Relaxed structures: In0.4375Ga0.5625As0.375Sb0.625/In0.25Al0.75As on In0.625Al0.375As(001)

Each layer is strained to the substrate's lattice, and an alloy is one quasirandom cell.

Bulk In0.4375Ga0.5625As0.375Sb0.625, strained in its (001) plane (6 As, 9 Ga, 7 In and 10 Sb atoms), relaxed in r2SCAN+rVV10:
32
Lattice="8.3835 0 0 0 8.3835 0 0 0 12.6226" pbc="T T T"
Ga 4.1 4.169 0.535
In 4.051 0.014 0.65
Ga 0.043 4.17 0.717
Ga 0.167 0.024 0.829
Sb 6.224 4.195 2.073
Sb 6.361 0.001 2.205
Sb 2.113 4.172 2.298
As 2.043 0.003 2.39
Ga 2.073 2.006 3.814
Ga 2.066 6.362 3.823
In 6.326 2.148 3.915
In 6.323 6.24 3.919
Sb 4.071 2.053 5.451
Sb 4.077 6.341 5.474
Sb 0.143 2.149 5.58
Sb 0.124 6.23 5.61
Ga 0.186 4.173 7.231
In 4.048 4.184 7.166
In 4.15 0.022 7.301
In 0.037 0.017 7.357
Sb 6.372 4.11 8.687
As 6.252 0.103 8.848
As 2.046 4.189 8.837
As 2.127 8.378 8.947
Ga 2.15 2.121 10.234
Ga 2.138 6.255 10.239
Ga 6.221 2.052 10.33
In 6.22 6.345 10.336
As 4.141 2.165 11.692
Sb 0.043 2.064 11.809
As 4.042 6.208 11.774
Sb 0.125 6.32 11.892

A superlattice of the two layers (17 Al, 31 As, 14 Ga, 17 In and 17 Sb atoms), relaxed in r2SCAN:
96
Lattice="8.3835 0 0 0 8.3835 0 0 0 35.7383" pbc="T T T"
Ga 0.009 4.194 0.687
Ga 4.173 4.192 0.75
Ga 0.065 0.003 0.765
In 4.119 8.382 0.83
Sb 6.303 4.195 2.212
Sb 2.065 4.199 2.312
Sb 6.411 0.003 2.351
As 1.964 8.374 2.35
Ga 2.03 1.998 3.788
Ga 2.026 6.383 3.833
In 6.362 2.155 4.028
In 6.361 6.234 4.03
Sb 4.036 2.051 5.438
Sb 4.054 6.348 5.476
Sb 0.183 2.145 5.643
Sb 0.155 6.235 5.685
In 4.037 4.182 7.162
In 4.14 0.029 7.301
Ga 0.204 4.17 7.271
In 0.043 0.02 7.402
Sb 6.37 4.105 8.684
As 6.244 0.1 8.85
As 2.058 4.187 8.858
As 2.135 8.378 8.962
Ga 2.152 2.116 10.236
Ga 2.142 6.257 10.239
Ga 6.228 2.048 10.324
In 6.235 6.341 10.334
As 4.143 2.159 11.66
As 4.045 6.211 11.746
Sb 0.053 2.06 11.813
Sb 0.141 6.322 11.902
Ga 4.098 4.165 13.093
In 4.04 0.016 13.226
Ga 0.06 4.166 13.345
Ga 0.2 0.025 13.47
Sb 6.198 4.191 14.624
Sb 6.34 -0.001 14.758
Sb 2.163 4.166 14.891
As 2.094 0.015 15.032
In 6.24 2.142 16.441
In 6.241 6.24 16.442
Ga 2.138 6.342 16.423
Ga 2.143 2.035 16.456
Sb 0.074 2.197 18.034
Sb 0.08 6.184 18.03
Sb 4.118 2.076 18.169
Sb 4.108 6.307 18.159
Al 0.004 4.19 19.725
Al 4.174 4.192 19.72
In 8.337 8.382 19.672
Al 4.197 8.382 19.763
As 2.088 4.19 21.032
As 2.156 0 21.088
As 6.281 4.184 21.107
As 6.196 0.006 21.215
Al 6.272 6.269 22.517
In 2.097 2.106 22.601
Al 6.27 2.113 22.554
In 2.098 6.276 22.597
As 4.296 2.104 24.035
As 8.266 2.097 24.02
As 4.316 6.276 23.999
As 8.249 6.285 23.985
Al 4.236 4.207 25.332
Al 8.324 4.207 25.336
Al 4.242 8.365 25.334
Al 8.325 8.366 25.336
As 2.102 4.289 26.581
As 2.096 8.286 26.6
As 6.268 4.192 26.722
As 6.283 8.382 26.743
Al 2.116 6.274 28.048
In 2.122 2.107 28.062
Al 6.271 2.108 28.059
Al 6.272 6.275 28.057
As 8.37 6.197 29.347
As 8.271 2.185 29.441
As 4.215 6.288 29.442
As 4.316 2.095 29.536
Al 4.259 4.212 30.834
Al 8.327 4.214 30.805
Al 4.255 8.363 30.838
In 8.315 8.36 30.844
As 2.089 4.194 32.007
As 2.199 0 32.135
As 6.31 4.213 32.29
As 6.18 8.368 32.394
In 2.101 2.137 33.605
In 2.099 6.249 33.609
Al 6.282 2.118 33.691
Al 6.284 6.27 33.72
As 8.329 2.082 35.101
As 4.254 2.185 35.088
As 4.249 6.198 35.095
As 8.333 6.307 35.111
